Relaxed structures: Pbcn Mo2C(101) on P-31m InSiTe3(0001)

2 cells of Mo2C(101) on 2 of InSiTe3(0001), with [10-1] along [11-20]; the film is strained by +1.4% and +0.7% in the plane and −0.8% along its normal. The learned potential PET-MAD placed the film on the substrate, for up to three pairs of terminations. DFT then relaxed up to 6 Å on each side of the interface, with the rest of the substrate held and the rest of the film rigid, and the same atoms of each slab alone.

The strained slab of Pbcn Mo2C(101) alone (28 C and 56 Mo atoms), relaxed in r2SCAN+rVV10:
84
Lattice="7.0799 0 0 0 12.2628 0 0 0 25.6" pbc="T T F"
Mo 4.108 3.778 7.008
Mo 4.108 9.909 7.008
C 0.658 4.235 7.724
C 0.657 10.366 7.725
Mo 6.291 2.772 7.826
C 4.177 5.66 7.816
Mo 6.29 8.904 7.825
C 4.177 11.791 7.816
Mo 6.297 5.709 7.997
Mo 6.297 11.841 7.997
Mo 2.142 5.574 8.412
Mo 2.142 11.706 8.412
Mo 2.103 2.858 8.458
Mo 2.103 8.99 8.458
Mo 4.375 1.048 9.339
Mo 4.375 7.179 9.339
Mo 4.371 4.143 9.482
Mo 4.371 10.274 9.482
C 2.292 1.122 9.692
C 2.292 7.254 9.691
C 5.843 2.61 9.775
C 5.843 8.741 9.775
Mo 0.181 1.032 9.942
Mo 0.181 7.163 9.941
Mo 0.207 4.173 10.044
Mo 0.207 10.304 10.044
Mo 2.433 2.635 11.169
Mo 2.423 5.735 11.193
Mo 2.433 8.766 11.169
Mo 2.423 11.866 11.192
C 3.852 4.172 11.518
C 0.334 5.737 11.486
C 3.852 10.303 11.518
C 0.334 11.868 11.486
Mo 5.324 2.66 11.786
Mo 5.314 5.732 11.762
Mo 5.324 8.792 11.786
Mo 5.314 11.863 11.763
Mo 0.466 4.164 12.929
Mo 0.466 10.295 12.929
Mo 0.483 1.11 12.959
Mo 0.483 7.241 12.959
C 5.473 1.1 13.224
C 1.938 2.657 13.225
C 5.473 7.232 13.224
C 1.938 8.788 13.225
Mo 3.385 1.093 13.482
Mo 3.399 4.161 13.522
Mo 3.385 7.224 13.482
Mo 3.399 10.293 13.522
Mo 5.611 2.67 14.628
Mo 5.611 8.801 14.628
Mo 5.632 5.763 14.7
Mo 5.632 11.894 14.7
C 7.054 4.186 14.956
C 3.54 5.711 14.967
C 7.054 10.317 14.956
C 3.54 11.842 14.967
Mo 1.423 2.655 15.241
Mo 1.461 5.701 15.221
Mo 1.423 8.787 15.241
Mo 1.461 11.833 15.221
Mo 3.724 1.097 16.456
Mo 3.744 4.127 16.452
Mo 3.724 7.228 16.456
Mo 3.744 10.258 16.452
C 1.601 1.127 16.685
C 1.601 7.259 16.685
Mo 6.569 1.122 16.845
C 5.163 2.621 16.766
Mo 6.569 7.253 16.845
C 5.163 8.752 16.766
Mo 6.633 4.107 16.968
Mo 6.633 10.239 16.968
Mo 1.853 2.871 17.88
Mo 1.853 9.002 17.88
Mo 1.57 5.695 18
Mo 1.57 11.826 18
C 6.613 5.776 18.331
C 6.613 11.908 18.331
Mo 4.566 5.713 18.36
Mo 4.566 11.845 18.36
C 3.114 4.32 18.55
C 3.114 10.451 18.55

The interface (28 C, 16 In, 56 Mo, 16 Si and 48 Te atoms), relaxed in r2SCAN+rVV10:
164
Lattice="7.0799 0 0 0 12.2628 0 0 0 51.84" pbc="T T F"
Te 1.199 2.07 6.822
Te 4.736 4.049 6.82
Te 1.137 6.126 6.822
Te 4.739 8.202 6.822
Te 1.196 10.18 6.82
Te 4.677 12.258 6.822
Si 3.537 6.126 7.56
Si 7.077 12.258 7.56
In 3.541 2.046 8.711
In 0.002 4.087 8.711
In 0.001 8.178 8.711
In 3.542 10.218 8.711
Si 0 0 9.86
Si 3.54 6.132 9.86
Te 2.398 0 10.6
Te 5.881 2.077 10.6
Te 2.341 4.055 10.6
Te 5.938 6.131 10.6
Te 2.341 8.208 10.6
Te 5.881 10.186 10.6
Te 4.682 0 14.011
Te 1.199 2.077 14.011
Te 4.739 4.055 14.011
Te 1.142 6.131 14.011
Te 4.739 8.208 14.011
Te 1.199 10.186 14.011
Si 0 0 14.753
Si 3.54 6.131 14.753
In 3.54 2.044 15.909
In 0 4.088 15.909
In 0 8.175 15.909
In 3.54 10.219 15.909
Si 0 0 17.064
Si 3.54 6.131 17.064
Te 2.398 0 17.806
Te 5.881 2.077 17.806
Te 2.341 4.055 17.806
Te 5.938 6.131 17.806
Te 2.341 8.208 17.806
Te 5.881 10.186 17.806
Te 4.682 0 21.217
Te 1.199 2.077 21.217
Te 4.739 4.055 21.217
Te 1.142 6.131 21.217
Te 4.739 8.208 21.217
Te 1.199 10.186 21.217
Si 0 0 21.959
Si 3.54 6.131 21.959
In 3.54 2.044 23.115
In 0 4.088 23.115
In 0 8.175 23.115
In 3.54 10.219 23.115
Si 0 0 24.27
Si 3.54 6.131 24.27
Te 2.398 0 25.012
Te 5.881 2.077 25.012
Te 2.341 4.055 25.012
Te 5.938 6.131 25.012
Te 2.341 8.208 25.012
Te 5.881 10.186 25.012
Te 4.732 0.052 27.935
Te 1.17 2.091 28.123
Te 1.033 10.194 28.168
Te 4.646 4.31 28.752
Te 4.729 7.806 28.756
Si 7.04 0.061 28.954
Te 1.476 6.236 29.013
In 3.583 10.294 29.641
In 3.606 1.884 29.954
In 0.04 3.982 30.038
In 7.014 8.439 30.335
Si 3.666 6.051 30.442
Si 6.933 0.133 31.275
Te 2.241 8.942 31.949
Te 2.008 3.436 31.984
Te 5.507 10.494 31.971
Te 2.273 12.234 32.059
Te 5.642 2.088 32.192
Te 7.002 6.816 32.999
Si 3.868 5.955 33.117
Mo 2.264 1.631 34.172
Mo 2.336 7.56 34.231
Mo 2.181 10.525 34.262
Mo 2.214 4.486 34.446
C 0.207 10.609 34.421
C 3.728 2.976 34.469
C 3.767 9.088 34.471
C 0.161 4.423 34.578
Mo 5.267 10.516 34.746
Mo 5.082 1.446 34.831
Mo 5.2 4.44 34.798
Mo 5.108 7.507 34.793
Mo 0.236 2.807 35.855
Mo 0.328 6.019 35.92
Mo 0.292 9.046 35.878
Mo 0.337 12.058 35.92
C 1.763 1.365 36.139
C 5.302 12.079 36.123
C 5.314 5.965 36.208
C 1.784 7.547 36.224
Mo 3.204 12.08 36.416
Mo 3.239 2.908 36.533
Mo 3.215 5.976 36.47
Mo 3.24 9.03 36.508
Mo 5.423 1.391 37.609
Mo 5.432 7.553 37.615
Mo 5.451 4.472 37.678
Mo 5.458 10.632 37.658
C 6.895 2.906 37.879
C 3.349 4.486 37.945
C 6.889 9.06 37.887
C 3.366 10.629 37.916
Mo 1.304 1.436 38.213
Mo 1.25 4.485 38.215
Mo 1.289 7.568 38.246
Mo 1.261 10.613 38.187
Mo 3.487 2.919 39.362
Mo 3.504 5.996 39.392
Mo 3.487 9.05 39.362
Mo 3.504 12.128 39.392
C 4.959 1.412 39.658
C 1.414 5.987 39.657
C 4.959 7.543 39.658
C 1.414 12.118 39.657
Mo 6.406 5.979 39.915
Mo 6.406 12.111 39.915
Mo 6.419 2.916 39.955
Mo 6.419 9.048 39.955
Mo 1.56 1.412 41.091
Mo 1.581 4.492 41.115
Mo 1.56 7.544 41.091
Mo 1.581 10.624 41.115
C 2.997 2.928 41.41
C 6.56 4.476 41.36
C 2.997 9.059 41.41
C 6.56 10.607 41.36
Mo 4.479 4.455 41.648
Mo 4.479 10.587 41.648
Mo 4.448 1.412 41.68
Mo 4.448 7.544 41.68
Mo 6.683 2.955 42.842
Mo 6.683 9.087 42.842
Mo 6.722 5.931 42.892
Mo 6.722 12.062 42.892
C 1.078 1.394 43.123
C 4.622 5.97 43.13
C 1.078 7.525 43.123
C 4.622 12.102 43.13
Mo 2.542 5.978 43.339
Mo 2.542 12.109 43.339
Mo 2.58 2.879 43.454
Mo 2.58 9.01 43.454
Mo 4.889 1.549 44.335
Mo 4.889 7.68 44.335
Mo 4.671 4.351 44.455
Mo 4.671 10.482 44.455
C 2.627 4.505 44.824
C 2.627 10.636 44.824
Mo 0.603 4.528 44.884
Mo 0.603 10.659 44.884
Mo 0.4 1.434 44.983
Mo 0.4 7.565 44.983
C 6.194 3.043 45.112
C 6.194 9.174 45.112

The strained slab of Pbcn Mo2C(101) alone (28 C and 56 Mo atoms), relaxed in r2SCAN+rVV10:
84
Lattice="7.0799 0 0 0 12.2628 0 0 0 24" pbc="T T F"
C 3.746 3.094 6.496
C 3.746 9.225 6.496
Mo 2.508 1.44 6.674
Mo 2.509 7.572 6.674
C 0.19 4.53 6.784
Mo 2.219 4.506 6.823
Mo 2.219 10.638 6.823
C 0.19 10.661 6.784
Mo 5.276 4.391 7.16
Mo 5.276 10.522 7.16
Mo 5.068 1.609 7.323
Mo 5.068 7.741 7.323
Mo 0.291 2.881 8.204
Mo 0.291 9.013 8.205
Mo 0.304 6.009 8.256
Mo 0.304 12.141 8.256
C 1.795 1.417 8.521
C 5.308 5.993 8.495
C 1.795 7.548 8.52
C 5.308 12.125 8.495
Mo 3.256 2.984 8.778
Mo 3.216 5.956 8.779
Mo 3.256 9.116 8.778
Mo 3.216 12.087 8.779
Mo 5.483 1.418 9.961
Mo 5.47 4.498 9.983
Mo 5.483 7.549 9.961
Mo 5.47 10.629 9.983
C 6.928 2.939 10.227
C 6.928 9.07 10.227
C 3.386 4.495 10.294
C 3.386 10.626 10.294
Mo 1.332 1.449 10.556
Mo 1.285 4.496 10.557
Mo 1.332 7.58 10.556
Mo 1.285 10.627 10.557
Mo 3.513 2.935 11.705
Mo 3.53 6.012 11.735
Mo 3.513 9.066 11.705
Mo 3.53 12.144 11.735
C 4.985 1.428 12.001
C 1.44 6.003 12
C 4.985 7.559 12.001
C 1.44 12.134 12
Mo 6.446 2.932 12.298
Mo 6.432 5.995 12.259
Mo 6.446 9.064 12.298
Mo 6.432 12.127 12.259
Mo 1.586 1.428 13.434
Mo 1.586 7.56 13.434
Mo 1.608 4.508 13.458
Mo 1.608 10.64 13.458
C 6.587 4.492 13.703
C 6.587 10.623 13.703
C 3.024 2.944 13.754
C 3.024 9.075 13.754
Mo 4.474 1.428 14.023
Mo 4.506 4.471 13.991
Mo 4.474 7.559 14.023
Mo 4.506 10.603 13.991
Mo 6.709 2.971 15.185
Mo 6.748 5.946 15.235
Mo 6.709 9.102 15.185
Mo 6.748 12.078 15.235
C 1.105 1.41 15.467
C 4.648 5.986 15.473
C 1.105 7.541 15.467
C 4.648 12.118 15.473
Mo 2.569 5.994 15.682
Mo 2.569 12.125 15.682
Mo 2.606 2.895 15.797
Mo 2.606 9.026 15.797
Mo 4.915 1.565 16.678
Mo 4.915 7.696 16.678
Mo 4.697 4.367 16.798
Mo 4.697 10.498 16.798
Mo 0.629 4.543 17.227
C 2.654 4.521 17.167
Mo 0.629 10.675 17.227
C 2.654 10.652 17.167
Mo 0.426 1.45 17.326
Mo 0.426 7.581 17.326
C 6.221 3.059 17.455
C 6.221 9.19 17.455

The interface (28 C, 16 In, 56 Mo, 16 Si and 48 Te atoms), relaxed in r2SCAN+rVV10:
164
Lattice="7.0799 0 0 0 12.2628 0 0 0 53.76" pbc="T T F"
Te 1.199 2.07 7.362
Te 4.736 4.049 7.36
Te 1.137 6.126 7.362
Te 4.739 8.202 7.362
Te 1.196 10.18 7.36
Te 4.677 12.258 7.362
Si 3.537 6.126 8.101
Si 7.077 12.258 8.101
In 3.541 2.046 9.251
In 0.002 4.087 9.251
In 0.001 8.178 9.251
In 3.542 10.218 9.251
Si 0 0 10.4
Si 3.54 6.132 10.4
Te 2.398 0 11.14
Te 5.881 2.077 11.14
Te 2.341 4.055 11.14
Te 5.938 6.131 11.14
Te 2.341 8.208 11.14
Te 5.881 10.186 11.14
Te 4.682 0 14.551
Te 1.199 2.077 14.551
Te 4.739 4.055 14.551
Te 1.142 6.131 14.551
Te 4.739 8.208 14.551
Te 1.199 10.186 14.551
Si 0 0 15.293
Si 3.54 6.131 15.293
In 3.54 2.044 16.449
In 0 4.088 16.449
In 0 8.175 16.449
In 3.54 10.219 16.449
Si 0 0 17.604
Si 3.54 6.131 17.604
Te 2.398 0 18.346
Te 5.881 2.077 18.346
Te 2.341 4.055 18.346
Te 5.938 6.131 18.346
Te 2.341 8.208 18.346
Te 5.881 10.186 18.346
Te 4.682 0 21.757
Te 1.199 2.077 21.757
Te 4.739 4.055 21.757
Te 1.142 6.131 21.757
Te 4.739 8.208 21.757
Te 1.199 10.186 21.757
Si 0 0 22.499
Si 3.54 6.131 22.499
In 3.54 2.044 23.655
In 0 4.088 23.655
In 0 8.175 23.655
In 3.54 10.219 23.655
Si 0 0 24.81
Si 3.54 6.131 24.81
Te 2.398 0 25.552
Te 5.881 2.077 25.552
Te 2.341 4.055 25.552
Te 5.938 6.131 25.552
Te 2.341 8.208 25.552
Te 5.881 10.186 25.552
Te 1.13 10.229 28.771
Te 4.629 12.187 28.849
Te 4.554 4.064 28.942
Te 1.058 6.054 28.855
Te 4.546 8.195 28.877
Te 1.108 2.02 28.977
Si 6.99 12.206 29.692
Si 3.412 6.151 29.761
In 6.998 8.193 30.519
In 6.896 4.079 30.731
In 3.524 1.893 30.756
In 3.313 10.234 30.796
Si 7.033 12.085 32.005
Si 3.334 6.181 32.097
Te 2.179 3.987 32.525
Te 5.663 10.067 32.607
Te 1.94 8.18 32.743
Te 5.766 1.825 32.83
Te 2.274 12.119 33.006
Te 5.62 5.945 33.187
C 3.827 8.712 35.013
C 3.844 2.647 35.102
Mo 2.273 10.085 35.052
C 0.237 4.105 35.182
C 0.26 10.202 35.152
Mo 2.24 3.964 35.259
Mo 5.307 4.105 35.393
Mo 5.311 10.185 35.358
Mo 5.131 1.163 35.473
Mo 5.144 7.336 35.557
Mo 0.223 2.402 36.523
Mo 0.272 8.551 36.514
Mo 0.327 11.67 36.603
Mo 0.325 5.569 36.677
C 5.262 11.714 36.72
C 1.723 0.946 36.76
C 5.272 5.594 36.781
C 1.744 7.095 36.777
Mo 3.16 11.691 37.035
Mo 3.182 2.394 37.084
Mo 3.166 5.591 37.078
Mo 3.17 8.585 37.057
Mo 5.445 0.936 38.247
Mo 5.444 4.062 38.283
Mo 5.457 7.097 38.255
Mo 5.463 10.222 38.273
C 6.886 2.498 38.525
C 3.348 4.038 38.515
C 6.893 8.65 38.522
C 3.358 10.179 38.503
Mo 1.264 4.065 38.804
Mo 1.261 10.206 38.805
Mo 1.273 1.002 38.861
Mo 1.296 7.162 38.883
Mo 3.503 2.489 39.974
Mo 3.505 5.539 40.011
Mo 3.491 8.617 39.966
Mo 3.503 11.682 40
C 4.956 0.973 40.285
C 1.411 5.548 40.283
C 4.956 7.104 40.285
C 1.411 11.679 40.283
Mo 6.402 5.54 40.542
Mo 6.402 11.672 40.542
Mo 6.416 2.477 40.581
Mo 6.416 8.609 40.581
Mo 1.567 0.974 41.709
Mo 1.565 4.033 41.73
Mo 1.567 7.106 41.709
Mo 1.565 10.164 41.73
C 3.029 2.488 41.984
C 6.544 4.037 42.002
C 3.029 8.619 41.984
C 6.544 10.168 42.002
Mo 4.452 0.963 42.326
Mo 4.455 4.057 42.303
Mo 4.452 7.095 42.326
Mo 4.455 10.188 42.303
Mo 6.672 2.476 43.441
Mo 6.672 8.607 43.441
Mo 6.698 5.455 43.545
Mo 6.698 11.587 43.545
C 1.051 0.912 43.71
C 1.051 7.044 43.71
C 4.59 5.569 43.821
C 4.59 11.701 43.821
Mo 2.493 2.499 43.989
Mo 2.493 8.631 43.989
Mo 2.497 5.472 44.094
Mo 2.497 11.604 44.094
Mo 4.772 1.124 45.095
Mo 4.73 3.909 45.084
Mo 4.772 7.256 45.095
Mo 4.73 10.04 45.084
Mo 0.584 4.038 45.536
Mo 0.584 10.17 45.536
C 2.704 4.055 45.649
C 2.704 10.187 45.649
Mo 0.611 1.08 45.658
C 6.234 2.52 45.668
Mo 0.611 7.211 45.658
C 6.234 8.651 45.668
Mo 2.784 2.209 46.458
Mo 2.784 8.34 46.458

The strained slab of Pbcn Mo2C(101) alone (28 C and 56 Mo atoms), relaxed in r2SCAN+rVV10:
84
Lattice="7.0799 0 0 0 12.2628 0 0 0 25.6" pbc="T T F"
C 3.831 2.689 7.034
C 3.831 8.82 7.034
Mo 2.264 3.999 7.308
C 0.215 4.109 7.259
Mo 2.264 10.131 7.308
C 0.215 10.241 7.258
Mo 5.279 4.079 7.58
Mo 5.279 10.211 7.58
Mo 5.041 1.188 7.686
Mo 5.041 7.32 7.686
Mo 0.212 2.429 8.623
Mo 0.212 8.561 8.623
Mo 0.272 5.603 8.702
Mo 0.272 11.734 8.702
C 1.697 0.984 8.854
C 5.232 5.603 8.895
C 1.697 7.115 8.854
C 5.232 11.734 8.895
Mo 3.119 2.484 9.085
Mo 3.124 5.609 9.137
Mo 3.119 8.615 9.084
Mo 3.124 11.74 9.137
Mo 5.435 0.972 10.347
Mo 5.435 7.104 10.347
Mo 5.403 4.077 10.361
Mo 5.403 10.209 10.361
C 6.862 2.532 10.624
C 3.307 4.063 10.608
C 6.862 8.663 10.624
C 3.307 10.194 10.608
Mo 1.237 4.08 10.916
Mo 1.237 10.211 10.916
Mo 1.254 1.041 10.963
Mo 1.254 7.173 10.963
Mo 3.459 2.503 12.062
Mo 3.468 5.571 12.107
Mo 3.459 8.634 12.062
Mo 3.468 11.702 12.107
C 4.924 0.993 12.379
C 1.379 5.567 12.378
C 4.924 7.124 12.379
C 1.379 11.699 12.378
Mo 6.371 5.56 12.636
Mo 6.371 11.692 12.636
Mo 6.384 2.497 12.676
Mo 6.384 8.629 12.676
Mo 1.535 0.994 13.803
Mo 1.533 4.053 13.824
Mo 1.535 7.126 13.803
Mo 1.533 10.184 13.824
C 2.997 2.508 14.078
C 6.512 4.057 14.097
C 2.997 8.639 14.078
C 6.512 10.188 14.097
Mo 4.42 0.983 14.42
Mo 4.423 4.077 14.397
Mo 4.42 7.115 14.42
Mo 4.423 10.208 14.397
Mo 6.64 2.496 15.535
Mo 6.64 8.627 15.535
Mo 6.666 5.475 15.64
Mo 6.666 11.606 15.64
C 1.019 0.932 15.805
C 1.019 7.064 15.805
C 4.558 5.589 15.916
C 4.558 11.721 15.916
Mo 2.462 2.519 16.083
Mo 2.462 8.651 16.083
Mo 2.465 5.492 16.188
Mo 2.465 11.623 16.188
Mo 4.74 1.144 17.189
Mo 4.698 3.929 17.178
Mo 4.74 7.276 17.189
Mo 4.698 10.06 17.178
Mo 0.552 4.058 17.631
Mo 0.552 10.189 17.631
C 2.672 4.075 17.743
C 2.672 10.207 17.743
Mo 0.579 1.1 17.752
C 6.202 2.54 17.763
Mo 0.579 7.231 17.752
C 6.202 8.671 17.763
Mo 2.753 2.228 18.553
Mo 2.753 8.36 18.553
